Relaxed point defects in GeAc3KTe3 (P21/m)

Each is one defect in a periodic cell, named by the atoms that it adds and removes. Nearby atoms may have rearranged, and its site needn't be the most stable one. Unless it was free, the lattice is the bulk crystal's, which may come from another functional.

K in place of one Ac atom (Ac17Ge6K7Te18, charge -2), relaxed in r2SCAN+rVV10:
48
Lattice="-9.5739 0 -0.0477 0.0506 0 -13.4468 0 -14.1844 0" pbc="T T T"
Ge -8.366 -13.004 -11.975
Ac -1 -5.911 -11.87
Te -3.583 -13.001 -11.834
Ac -6.189 -10.684 -11.769
Ac -0.974 -10.682 -11.825
Ge -8.361 -8.274 -11.834
Te -3.582 -8.267 -11.837
Ac -6.162 -5.911 -11.799
Te -3.582 -3.557 -11.837
Ge -8.363 -3.546 -11.836
Ac -6.187 -1.134 -11.769
Ac -0.977 -1.141 -11.827
Te -5.985 -10.562 -8.552
Ac -8.35 -8.36 -8.59
Ac -8.348 -3.468 -8.59
Te -5.985 -1.268 -8.552
K -8.341 -13.004 -8.49
Te -6.107 -5.915 -8.518
K -3.605 -13.005 -8.393
Te -1.163 -10.578 -8.385
K -3.586 -8.218 -8.391
Te -1.055 -5.912 -8.384
K -3.587 -3.611 -8.393
Te -1.163 -1.247 -8.388
K -5.936 -10.655 -5.167
K -5.938 -1.169 -5.166
Te -8.404 -8.269 -5.097
K -5.921 -5.911 -5.119
Te -8.41 -3.556 -5.1
Te -8.43 -13.003 -4.997
Te -3.463 -13.001 -4.99
Te -3.459 -8.266 -4.983
Te -3.458 -3.559 -4.985
Ac -1.148 -10.646 -4.942
Ac -1.161 -5.913 -4.885
Ac -1.149 -1.176 -4.943
Ac -3.349 -13.009 -1.699
Te -5.913 -10.618 -1.695
Ge -1.191 -10.619 -1.694
Ac -3.349 -8.287 -1.696
Te -5.953 -5.909 -1.685
Ge -1.153 -5.911 -1.688
Ac -3.347 -3.539 -1.695
Te -5.919 -1.204 -1.694
Ge -1.192 -1.2 -1.698
Ac -8.511 -13.005 -1.632
Ac -8.524 -8.294 -1.606
Ac -8.53 -3.534 -1.61

K in place of one Ac atom (Ac17Ge6K7Te18, charge -1, atomic moments summing to 0.5 μB), relaxed in r2SCAN+rVV10:
48
Lattice="-9.5739 0 -0.0477 0.0506 0 -13.4468 0 -14.1844 0" pbc="T T T"
Ge -8.377 -13.005 -11.965
Ac -0.991 -5.913 -11.869
Te -3.596 -13.003 -11.83
Ac -6.137 -10.6 -11.788
Ac -1.038 -10.609 -11.832
Ge -8.367 -8.278 -11.833
Te -3.587 -8.243 -11.84
Ac -6.18 -5.913 -11.792
Te -3.587 -3.588 -11.836
Ge -8.366 -3.547 -11.835
Ac -6.136 -1.222 -11.787
Ac -1.04 -1.217 -11.825
Te -6.005 -10.586 -8.588
Ac -8.35 -8.344 -8.587
Ac -8.348 -3.483 -8.585
Te -6.004 -1.244 -8.585
Te -6.099 -5.915 -8.517
K -8.349 -13.005 -8.431
K -3.605 -13.004 -8.388
Te -1.154 -10.588 -8.401
K -3.595 -8.23 -8.386
Te -1.067 -5.915 -8.394
K -3.595 -3.6 -8.385
Te -1.155 -1.235 -8.396
K -5.924 -10.656 -5.188
K -5.925 -1.166 -5.183
Te -8.403 -8.274 -5.097
K -5.917 -5.909 -5.119
Te -8.407 -3.547 -5.099
Te -3.451 -13.002 -4.982
Te -3.45 -8.274 -4.984
Te -3.449 -3.545 -4.98
Te -8.412 -13.003 -4.947
Ac -1.147 -10.652 -4.948
Ac -1.156 -5.911 -4.901
Ac -1.148 -1.169 -4.945
Ac -3.343 -13.008 -1.699
Te -5.92 -10.634 -1.7
Ge -1.171 -10.627 -1.663
Ac -3.351 -8.279 -1.708
Te -5.941 -5.908 -1.678
Ge -1.154 -5.91 -1.69
Ac -3.348 -3.545 -1.705
Te -5.925 -1.188 -1.697
Ge -1.173 -1.19 -1.656
Ac -8.523 -13.004 -1.634
Ac -8.52 -8.286 -1.613
Ac -8.525 -3.537 -1.613

Ac in place of one Te atom (Ac19Ge6K6Te17, charge +1), relaxed in r2SCAN+rVV10:
48
Lattice="-9.5739 0 -0.0477 0.0506 0 -13.4468 0 -14.1844 0" pbc="T T T"
Ac -6.21 -10.516 -11.957
Ac -0.891 -10.495 -12.015
Ac -1.032 -5.905 -11.976
Ac -6.248 -1.323 -11.982
Ac -0.928 -1.328 -12.011
Ge -8.344 -13.007 -11.91
Te -3.552 -8.276 -11.879
Ge -8.349 -8.234 -11.86
Ac -6.102 -5.927 -11.856
Ge -8.333 -3.599 -11.867
Te -3.596 -3.552 -11.876
Ac -3.521 -13.019 -10.21
Ac -8.407 -13.013 -8.8
Te -5.933 -10.752 -8.678
Ac -8.405 -8.336 -8.69
Ac -8.386 -3.491 -8.698
Te -5.916 -1.064 -8.692
Te -6.176 -5.924 -8.551
Te -1.348 -10.812 -8.515
K -3.621 -8.211 -8.461
Te -1.066 -5.901 -8.478
K -3.635 -3.627 -8.457
Te -1.345 -1.039 -8.515
K -4.002 -12.993 -7.147
Te -8.423 -13.009 -5.269
Te -8.454 -8.315 -5.235
K -5.954 -5.913 -5.164
Te -8.451 -3.506 -5.24
K -5.95 -10.612 -5.119
Te -3.456 -8.289 -5.07
Te -3.465 -3.529 -5.068
K -5.949 -1.208 -5.138
Ac -1.182 -5.908 -4.987
Ac -1.195 -10.681 -4.843
Ac -1.197 -1.148 -4.84
Te -3.45 -13.005 -4.242
Ac -3.35 -8.283 -1.761
Ge -1.141 -5.909 -1.773
Ac -3.367 -3.558 -1.76
Te -5.908 -1.198 -1.77
Ac -8.459 -13.001 -1.694
Te -5.905 -10.633 -1.734
Ge -1.101 -10.604 -1.712
Ac -8.493 -8.254 -1.733
Te -5.921 -5.921 -1.734
Ac -8.491 -3.575 -1.733
Ge -1.108 -1.226 -1.693
Ac -3.28 -13.012 -1.108

Ac in place of one Te atom (Ac19Ge6K6Te17, charge +3, atomic moments summing to 0.5 μB), relaxed in r2SCAN+rVV10:
48
Lattice="-9.5739 0 -0.0477 0.0506 0 -13.4468 0 -14.1844 0" pbc="T T T"
Ac -6.425 -10.153 -11.97
Ac -6.411 -1.681 -11.992
Ac -0.989 -10.562 -11.902
Ac -1.183 -5.909 -11.918
Ac -0.989 -1.25 -11.904
Ge -8.021 -12.994 -11.795
Te -3.599 -8.291 -11.839
Ge -8.523 -8.127 -11.819
Ac -6.168 -5.915 -11.829
Ge -8.512 -3.701 -11.821
Te -3.609 -3.535 -11.842
Ac -4.965 -13.015 -10.877
Te -5.888 -10.72 -8.683
Te -5.903 -1.111 -8.689
Ac -8.367 -13.004 -8.564
Ac -8.338 -8.252 -8.555
Ac -8.338 -3.579 -8.562
Te -6.041 -5.914 -8.548
Te -1.073 -10.643 -8.43
K -3.55 -8.25 -8.4
Te -1.058 -5.916 -8.424
K -3.549 -3.576 -8.402
Te -1.07 -1.181 -8.449
K -3.363 -13.01 -7.833
K -5.872 -10.649 -5.155
K -5.874 -1.18 -5.17
Te -8.364 -13.008 -5.143
Te -8.376 -8.288 -5.146
K -5.866 -5.916 -5.132
Te -8.373 -3.546 -5.147
Te -3.413 -8.309 -5.018
Ac -1.174 -5.914 -4.959
Te -3.414 -3.517 -5.022
Ac -1.122 -10.65 -4.853
Ac -1.117 -1.183 -4.853
Te -3.421 -13.01 -4.691
Te -5.895 -10.65 -1.703
Ac -3.382 -8.284 -1.743
Ac -8.536 -8.221 -1.723
Te -5.937 -5.918 -1.681
Ge -1.175 -5.916 -1.723
Ac -8.54 -3.612 -1.723
Ac -3.384 -3.547 -1.746
Te -5.911 -1.191 -1.729
Ac -8.424 -12.998 -1.634
Ge -1.102 -10.654 -1.617
Ge -1.099 -1.181 -1.619
Ac -3.298 -13.016 -1.53

Ac in place of one Te atom (Ac19Ge6K6Te17, charge +5), relaxed in r2SCAN+rVV10:
48
Lattice="-9.5739 0 -0.0477 0.0506 0 -13.4468 0 -14.1844 0" pbc="T T T"
Ac -2.019 -13.026 -12.907
Ge -8.693 -13.019 -11.828
Ac -6.279 -10.547 -11.82
Ge -8.21 -8.131 -11.79
Ac -1.018 -5.926 -11.792
Ge -8.207 -3.709 -11.766
Ac -6.276 -1.298 -11.796
Te -3.611 -8.369 -11.721
Ac -5.952 -5.923 -11.692
Te -3.613 -3.472 -11.737
Ac -0.79 -10.125 -11.636
Ac -0.785 -1.722 -11.61
K -3.542 -13.007 -8.767
Te -6.063 -10.704 -8.624
Te -6.065 -1.125 -8.6
Ac -8.414 -13.005 -8.545
Ac -8.268 -8.229 -8.394
Te -5.989 -5.924 -8.419
Te -1.077 -5.916 -8.367
Ac -8.261 -3.611 -8.376
Te -1.092 -10.585 -8.349
K -3.605 -8.305 -8.272
K -3.611 -3.535 -8.278
Te -1.092 -1.247 -8.34
Te -3.459 -13.005 -5.481
K -5.977 -10.607 -5.222
K -5.981 -1.215 -5.2
Te -8.454 -13.008 -5.081
Ac -1.187 -10.615 -4.953
Te -8.46 -8.267 -5.012
K -5.927 -5.911 -5.021
Te -8.459 -3.558 -4.998
Te -3.493 -8.316 -4.873
Ac -1.264 -5.909 -4.882
Te -3.499 -3.505 -4.88
Ac -1.188 -1.21 -4.947
Ac -3.802 -12.997 -2.433
Ac -8.562 -13.004 -1.712
Te -6.069 -10.622 -1.684
Ac -3.454 -8.276 -1.619
Ac -8.56 -8.178 -1.637
Te -5.996 -5.904 -1.593
Ge -1.223 -5.904 -1.57
Ac -8.57 -3.632 -1.619
Ac -3.457 -3.542 -1.63
Te -6.047 -1.176 -1.65
Ge -1.418 -10.798 -1.482
Ge -1.402 -1.02 -1.511

Ac in place of one Te atom (Ac19Ge6K6Te17, charge -1), loosely relaxed in r2SCAN+rVV10:
48
Lattice="-9.5739 0 -0.0477 0.0506 0 -13.4468 0 -14.1844 0" pbc="T T T"
Ac -6.416 -10.507 -12.071
Ac -0.728 -10.549 -12.1
Ge -8.291 -13.071 -11.883
Ge -8.38 -8.128 -11.87
Ac -1.031 -5.916 -11.928
Ac -6.172 -1.234 -11.868
Ac -1.034 -1.203 -11.897
Te -3.586 -8.425 -11.773
Ac -6.133 -5.912 -11.832
Te -3.579 -3.558 -11.832
Ge -8.343 -3.547 -11.837
Ac -3.564 -11.73 -10.754
Ac -8.381 -13.04 -8.762
Te -5.993 -10.724 -8.662
Ac -8.384 -8.314 -8.694
Ac -8.387 -3.604 -8.64
Te -1.216 -10.732 -8.525
Te -6.096 -5.963 -8.536
Te -6.098 -1.24 -8.547
Te -1.122 -5.951 -8.421
K -3.617 -3.607 -8.416
Te -1.13 -1.22 -8.416
K -3.613 -8.224 -8.346
K -3.678 -13.35 -7.785
Te -8.411 -13.032 -5.233
K -5.924 -10.671 -5.212
Te -8.429 -8.316 -5.234
K -5.921 -5.938 -5.131
Te -8.416 -3.587 -5.148
K -5.948 -1.225 -5.105
Te -3.461 -8.314 -4.99
Te -3.448 -3.551 -5.032
Ac -1.171 -10.684 -4.899
Ac -1.169 -5.948 -4.913
Ac -1.141 -1.199 -4.828
Te -3.453 -13.028 -4.662
Te -5.925 -10.642 -1.851
Ge -1.1 -10.647 -1.81
Ac -8.461 -13.012 -1.681
Ac -3.332 -8.366 -1.677
Ac -8.486 -8.288 -1.724
Te -5.894 -5.937 -1.712
Ge -1.171 -5.926 -1.737
Ac -3.35 -3.569 -1.716
Te -5.916 -1.204 -1.716
Ge -1.139 -1.209 -1.671
Ac -8.502 -3.597 -1.645
Ac -3.304 -12.999 -1.394

Ac in place of one Te atom (Ac19Ge6K6Te17, charge +2, atomic moments summing to 0.2 μB), loosely relaxed in r2SCAN+rVV10:
48
Lattice="-9.5739 0 -0.0477 0.0506 0 -13.4468 0 -14.1844 0" pbc="T T T"
Ac -6.244 -10.517 -11.972
Ac -0.879 -10.498 -12.018
Ac -1.036 -5.903 -11.98
Ac -6.263 -1.302 -11.981
Ac -0.899 -1.348 -12.024
Ge -8.379 -13.007 -11.901
Te -3.555 -8.302 -11.877
Ge -8.356 -8.221 -11.856
Ac -6.098 -5.929 -11.857
Ge -8.318 -3.611 -11.866
Te -3.599 -3.522 -11.877
Ac -3.493 -13.016 -10.155
Ac -8.412 -13.008 -8.77
Te -5.939 -10.751 -8.696
Ac -8.41 -8.324 -8.676
Ac -8.383 -3.507 -8.681
Te -5.925 -1.065 -8.693
Te -6.177 -5.927 -8.556
Te -1.356 -10.818 -8.505
K -3.625 -8.208 -8.455
Te -1.069 -5.9 -8.484
K -3.639 -3.627 -8.454
Te -1.349 -1.03 -8.519
K -4.112 -12.99 -7.104
Te -8.402 -13.01 -5.273
Te -8.453 -8.311 -5.235
K -5.944 -5.917 -5.169
Te -8.447 -3.51 -5.24
K -5.944 -10.6 -5.121
Te -3.447 -8.301 -5.071
Te -3.461 -3.523 -5.07
K -5.941 -1.215 -5.13
Ac -1.189 -5.908 -4.997
Ac -1.184 -10.683 -4.855
Ac -1.189 -1.148 -4.855
Te -3.425 -13.004 -4.238
Ac -3.351 -8.288 -1.771
Ac -8.491 -8.248 -1.752
Ge -1.141 -5.908 -1.765
Ac -8.482 -3.582 -1.751
Ac -3.367 -3.552 -1.772
Te -5.907 -1.186 -1.756
Ac -8.454 -13.004 -1.723
Te -5.902 -10.646 -1.738
Ge -1.088 -10.609 -1.703
Te -5.911 -5.924 -1.731
Ge -1.093 -1.223 -1.697
Ac -3.265 -13.012 -1.133

Ac in place of one Te atom (Ac19Ge6K6Te17, charge +4, atomic moments summing to 0.2 μB), relaxed in r2SCAN+rVV10:
48
Lattice="-9.5739 0 -0.0477 0.0506 0 -13.4468 0 -14.1844 0" pbc="T T T"
Ac -1.988 -13.031 -12.934
Ge -8.656 -13.008 -11.806
Ac -6.205 -10.629 -11.825
Ge -8.208 -8.16 -11.78
Ac -0.991 -5.908 -11.792
Ge -8.19 -3.682 -11.77
Te -3.621 -3.491 -11.75
Ac -6.221 -1.203 -11.814
Te -3.593 -8.318 -11.727
Ac -5.98 -5.922 -11.709
Ac -0.795 -10.134 -11.616
Ac -0.781 -1.724 -11.599
K -3.546 -13.011 -8.789
Te -6.057 -10.697 -8.599
Te -6.064 -1.138 -8.588
Ac -8.4 -13.008 -8.542
Ac -8.267 -8.244 -8.421
Te -5.994 -5.925 -8.426
Te -1.065 -5.913 -8.365
Ac -8.258 -3.596 -8.409
Te -1.087 -10.598 -8.322
K -3.593 -8.3 -8.278
K -3.601 -3.538 -8.29
Te -1.084 -1.24 -8.322
Te -3.476 -13 -5.446
K -5.983 -10.603 -5.215
K -5.983 -1.221 -5.204
Te -8.456 -13.01 -5.073
Te -8.469 -8.271 -5.017
K -5.939 -5.918 -5.023
Te -8.469 -3.56 -5.008
Ac -1.195 -10.622 -4.924
Te -3.494 -8.314 -4.882
Ac -1.259 -5.915 -4.878
Te -3.503 -3.518 -4.897
Ac -1.203 -1.206 -4.922
Ac -3.852 -12.998 -2.377
Ac -8.587 -13 -1.687
Te -6.099 -10.609 -1.715
Te -6.086 -1.194 -1.692
Ac -3.469 -8.268 -1.619
Ac -8.562 -8.202 -1.605
Te -6.013 -5.906 -1.601
Ge -1.228 -5.906 -1.586
Ac -8.574 -3.606 -1.594
Ac -3.472 -3.549 -1.635
Ge -1.42 -10.772 -1.505
Ge -1.408 -1.052 -1.542

Ac in place of one Ge atom (Ac19Ge5K6Te18, charge +3), loosely relaxed in r2SCAN+rVV10:
48
Lattice="-9.5739 0 -0.0477 0.0506 0 -13.4468 0 -14.1844 0" pbc="T T T"
Ac -0.3 -12.998 -12.98
Te -3.51 -12.997 -11.821
Ac -6.111 -10.583 -11.834
Ge -8.348 -8.318 -11.754
Ac -0.979 -5.916 -11.818
Te -3.755 -3.69 -11.772
Ac -6.135 -1.237 -11.843
Te -3.756 -8.145 -11.744
Ac -6.256 -5.903 -11.732
Ge -8.365 -3.519 -11.724
Ac -1.267 -1.687 -11.585
Ac -1.248 -10.119 -11.55
Ac -8.463 -13.026 -8.776
Te -6.106 -10.725 -8.603
Te -6.085 -1.12 -8.61
Ac -8.306 -8.267 -8.454
Ac -8.308 -3.56 -8.475
K -3.576 -13.006 -8.381
Te -6.058 -5.923 -8.445
Te -1.087 -5.914 -8.361
Te -1.118 -10.593 -8.269
K -3.647 -8.26 -8.264
K -3.643 -3.59 -8.284
Te -1.133 -1.248 -8.271
Te -8.345 -13.007 -5.433
K -5.799 -10.602 -5.219
K -5.803 -1.228 -5.223
Te -3.383 -13.005 -4.969
Te -8.335 -8.32 -5.017
K -5.867 -5.91 -5.04
Te -8.346 -3.515 -5.005
Ac -1.127 -10.612 -4.886
Te -3.376 -8.265 -4.894
Ac -1.065 -5.921 -4.866
Te -3.373 -3.562 -4.914
Ac -1.124 -1.208 -4.904
Ac -8.069 -12.991 -2.295
Ac -3.372 -13.005 -1.732
Te -5.807 -10.579 -1.724
Ac -3.306 -8.196 -1.651
Ac -3.295 -3.607 -1.67
Te -5.813 -1.241 -1.721
Te -5.878 -5.908 -1.607
Ge -1.098 -5.904 -1.616
Ac -8.47 -3.562 -1.551
Ge -0.963 -10.731 -1.496
Ac -8.462 -8.261 -1.547
Ge -0.981 -1.108 -1.485

Ac in place of one Ge atom (Ac19Ge5K6Te18, charge +5), loosely relaxed in r2SCAN+rVV10:
48
Lattice="-9.5739 0 -0.0477 0.0506 0 -13.4468 0 -14.1844 0" pbc="T T T"
Ac -0.424 -12.972 -13.017
Te -3.463 -13 -11.77
Ac -6.137 -10.555 -11.8
Te -3.775 -8.126 -11.784
Ac -0.963 -5.911 -11.799
Te -3.746 -3.712 -11.795
Ac -6.159 -1.273 -11.836
Ge -8.351 -8.32 -11.743
Ac -6.258 -5.905 -11.718
Ge -8.366 -3.538 -11.747
Ac -1.261 -1.763 -11.557
Ac -1.266 -10.019 -11.505
Ac -8.359 -12.999 -8.696
Te -6.059 -10.696 -8.594
Te -6.061 -1.128 -8.63
Te -6.049 -5.905 -8.456
Ac -8.286 -8.259 -8.421
Te -1.076 -5.918 -8.372
Ac -8.3 -3.56 -8.432
K -3.587 -13 -8.344
Te -1.094 -10.633 -8.298
K -3.633 -8.24 -8.272
K -3.622 -3.577 -8.289
Te -1.099 -1.177 -8.317
Te -8.372 -13.005 -5.426
K -5.805 -10.592 -5.211
K -5.805 -1.238 -5.242
K -5.879 -5.911 -5.05
Te -3.405 -13.008 -4.955
Te -8.355 -8.328 -4.998
Te -8.36 -3.502 -5.004
Ac -1.158 -10.609 -4.9
Te -3.388 -8.257 -4.908
Ac -1.076 -5.915 -4.888
Te -3.383 -3.566 -4.926
Ac -1.154 -1.219 -4.922
Ac -8.008 -13.034 -2.347
Ac -3.386 -13.018 -1.748
Te -5.838 -10.611 -1.676
Ac -3.315 -8.21 -1.68
Ac -3.335 -3.653 -1.699
Te -5.811 -1.251 -1.713
Ac -8.448 -8.258 -1.562
Te -5.885 -5.915 -1.608
Ge -1.099 -5.912 -1.588
Ac -8.449 -3.581 -1.577
Ge -0.968 -10.744 -1.516
Ge -0.947 -1.066 -1.474

Ac in place of one Ge atom (Ac19Ge5K6Te18, charge +7), loosely relaxed in r2SCAN+rVV10:
48
Lattice="-9.5739 0 -0.0477 0.0506 0 -13.4468 0 -14.1844 0" pbc="T T T"
Ac -6.07 -10.548 -12.092
Ge -8.927 -9.028 -12.104
Te -4.1 -7.81 -11.969
Ac -1.102 -5.909 -12.015
Ac -6.442 -5.677 -11.962
Te -3.768 -3.725 -11.896
Ge -8.497 -3.474 -11.857
Ac -1.36 -1.625 -11.883
Ac -6.181 -1.267 -11.772
Te -3.458 -13.021 -11.659
Ac -9.497 -12.315 -11.564
Ac -2.189 -9.98 -11.093
Te -5.951 -10.763 -8.855
Ac -8.337 -8.432 -8.678
Te -6.194 -6.014 -8.737
Te -1.098 -6.15 -8.586
Ac -8.426 -3.631 -8.587
Te -0.911 -1.023 -8.559
Te -5.925 -1.445 -8.522
K -3.511 -3.731 -8.432
Te -0.875 -11.019 -8.339
K -3.585 -13.195 -8.196
K -3.763 -8.198 -8.222
Ac -7.937 -13.239 -8.04
K -5.76 -10.591 -5.292
Te -8.333 -8.351 -5.266
K -5.844 -5.877 -5.291
Te -8.359 -3.488 -5.159
Ac -1.104 -10.644 -5.098
Te -3.316 -3.54 -5.055
Ac -1.051 -5.894 -5.046
K -5.769 -1.234 -5.042
Te -8.273 -12.952 -4.913
Te -3.311 -8.295 -4.933
Ac -1.111 -1.147 -4.897
Te -3.349 -12.935 -4.786
Ac -8.338 -8.174 -1.904
Te -5.758 -10.595 -1.849
Te -5.896 -5.87 -1.805
Ac -3.343 -3.573 -1.817
Ac -8.206 -13.076 -1.718
Ac -3.285 -8.145 -1.729
Ge -1.017 -5.901 -1.735
Ac -8.425 -3.477 -1.73
Te -5.724 -1.128 -1.592
Ac -3.202 -12.945 -1.521
Ge -0.989 -1.01 -1.548
Ge -0.729 -10.534 -0.518

Ac in place of one Ge atom (Ac19Ge5K6Te18, charge +4, atomic moments summing to 0.3 μB), relaxed in r2SCAN+rVV10:
48
Lattice="-9.5739 0 -0.0477 0.0506 0 -13.4468 0 -14.1844 0" pbc="T T T"
Ac -0.263 -13.018 -12.946
Te -3.461 -13 -11.815
Ac -6.098 -10.529 -11.833
Te -3.747 -8.116 -11.767
Ac -0.987 -5.893 -11.8
Te -3.74 -3.704 -11.776
Ac -6.146 -1.263 -11.845
Ge -8.366 -8.326 -11.743
Ac -6.252 -5.902 -11.725
Ge -8.363 -3.559 -11.736
Ac -1.295 -10.1 -11.566
Ac -1.259 -1.721 -11.548
Ac -8.443 -13.015 -8.741
Te -6.092 -10.723 -8.617
Te -6.086 -1.118 -8.623
K -3.581 -13.009 -8.372
Ac -8.306 -8.273 -8.441
Te -6.054 -5.924 -8.448
Te -1.08 -5.915 -8.365
Ac -8.296 -3.566 -8.448
Te -1.119 -10.608 -8.288
K -3.639 -8.255 -8.274
K -3.638 -3.584 -8.287
Te -1.117 -1.225 -8.273
Te -8.358 -13.012 -5.447
K -5.809 -10.597 -5.224
K -5.809 -1.228 -5.229
Te -3.395 -13.002 -4.964
Te -8.349 -8.319 -5.01
K -5.873 -5.913 -5.043
Te -8.357 -3.506 -4.999
Ac -1.129 -10.618 -4.897
Te -3.376 -8.267 -4.899
Ac -1.068 -5.915 -4.88
Te -3.377 -3.564 -4.914
Ac -1.142 -1.211 -4.9
Ac -8.064 -12.992 -2.348
Ac -3.387 -12.995 -1.736
Te -5.825 -10.594 -1.708
Ac -3.315 -8.195 -1.66
Ac -3.322 -3.616 -1.672
Te -5.818 -1.225 -1.719
Ac -8.453 -8.259 -1.563
Te -5.886 -5.911 -1.603
Ge -1.102 -5.912 -1.599
Ac -8.452 -3.557 -1.553
Ge -0.942 -10.762 -1.502
Ge -0.985 -1.077 -1.468

Ac in place of one Ge atom (Ac19Ge5K6Te18, charge +6, atomic moments summing to 0.2 μB), loosely relaxed in r2SCAN+rVV10:
48
Lattice="-9.5739 0 -0.0477 0.0506 0 -13.4468 0 -14.1844 0" pbc="T T T"
Ac -0.323 -12.968 -12.941
Te -3.402 -12.992 -11.77
Ac -6.054 -10.481 -11.788
Te -3.769 -8.036 -11.787
Ac -0.951 -5.904 -11.797
Te -3.761 -3.786 -11.798
Ac -6.078 -1.346 -11.816
Ge -8.351 -8.359 -11.74
Ac -6.316 -5.905 -11.724
Ge -8.361 -3.484 -11.742
Ac -1.33 -1.811 -11.586
Ac -1.334 -9.981 -11.542
Ac -8.332 -13.006 -8.661
Te -6.043 -10.703 -8.594
Te -6.046 -1.13 -8.625
Te -6.054 -5.909 -8.47
Ac -8.287 -8.265 -8.414
Te -1.063 -5.917 -8.377
Ac -8.296 -3.56 -8.427
Te -1.089 -1.169 -8.361
K -3.578 -13.006 -8.342
Te -1.083 -10.656 -8.348
K -3.622 -8.229 -8.271
K -3.617 -3.594 -8.286
Te -8.377 -13.007 -5.445
K -5.805 -10.59 -5.201
K -5.806 -1.241 -5.227
K -5.891 -5.914 -5.061
Te -3.405 -13.01 -4.951
Te -8.367 -8.339 -4.995
Te -8.367 -3.491 -4.999
Ac -1.174 -1.227 -4.954
Ac -1.179 -10.603 -4.931
Te -3.393 -8.253 -4.908
Ac -1.073 -5.914 -4.901
Te -3.389 -3.572 -4.923
Ac -8.045 -13.021 -2.388
Ac -3.396 -13.015 -1.75
Ac -3.334 -8.194 -1.693
Ac -3.354 -3.663 -1.711
Te -5.83 -1.225 -1.679
Te -5.848 -10.632 -1.647
Ac -8.462 -8.278 -1.574
Te -5.913 -5.92 -1.613
Ge -1.107 -5.915 -1.573
Ac -8.466 -3.56 -1.579
Ge -0.964 -10.792 -1.475
Ge -0.934 -1.017 -1.433

Ac in place of one K atom (Ac19Ge6K5Te18, charge +2), relaxed in r2SCAN+rVV10:
48
Lattice="-9.5739 0 -0.0477 0.0506 0 -13.4468 0 -14.1844 0" pbc="T T T"
Ac -0.986 -10.618 -11.925
Ac -1.019 -5.909 -11.886
Ac -0.982 -1.206 -11.924
Ge -8.345 -13.005 -11.803
Ac -6.169 -10.611 -11.839
Ge -8.351 -8.293 -11.795
Te -3.576 -8.283 -11.811
Ac -6.13 -5.91 -11.804
Ge -8.345 -3.536 -11.796
Te -3.576 -3.539 -11.814
Ac -6.17 -1.205 -11.841
Te -3.573 -13.007 -11.75
Ac -8.365 -13.004 -8.635
Ac -8.367 -8.281 -8.607
Ac -8.348 -3.545 -8.606
Te -5.971 -10.699 -8.494
Te -6.106 -5.923 -8.506
Te -5.978 -1.122 -8.494
Ac -3.593 -13.006 -8.401
Te -1.187 -10.697 -8.401
K -3.589 -8.203 -8.379
Te -1.062 -5.907 -8.395
K -3.597 -3.625 -8.381
Te -1.19 -1.135 -8.402
Te -8.42 -13.004 -5.151
Te -3.482 -13.004 -5.097
K -5.95 -10.61 -5.078
Te -8.419 -8.28 -5.141
K -5.916 -5.914 -5.11
Te -8.415 -3.546 -5.139
K -5.951 -1.212 -5.077
Te -3.45 -8.286 -4.991
Te -3.45 -3.536 -4.993
Ac -1.14 -10.617 -4.865
Ac -1.172 -5.912 -4.904
Ac -1.138 -1.207 -4.868
Ac -3.365 -13.004 -1.706
Te -5.927 -10.65 -1.68
Ge -1.178 -10.654 -1.689
Ac -3.378 -8.269 -1.701
Te -5.947 -5.911 -1.677
Ge -1.147 -5.907 -1.675
Ac -3.378 -3.558 -1.704
Te -5.924 -1.168 -1.68
Ge -1.178 -1.161 -1.692
Ac -8.505 -13.002 -1.648
Ac -8.502 -8.254 -1.642
Ac -8.502 -3.565 -1.64
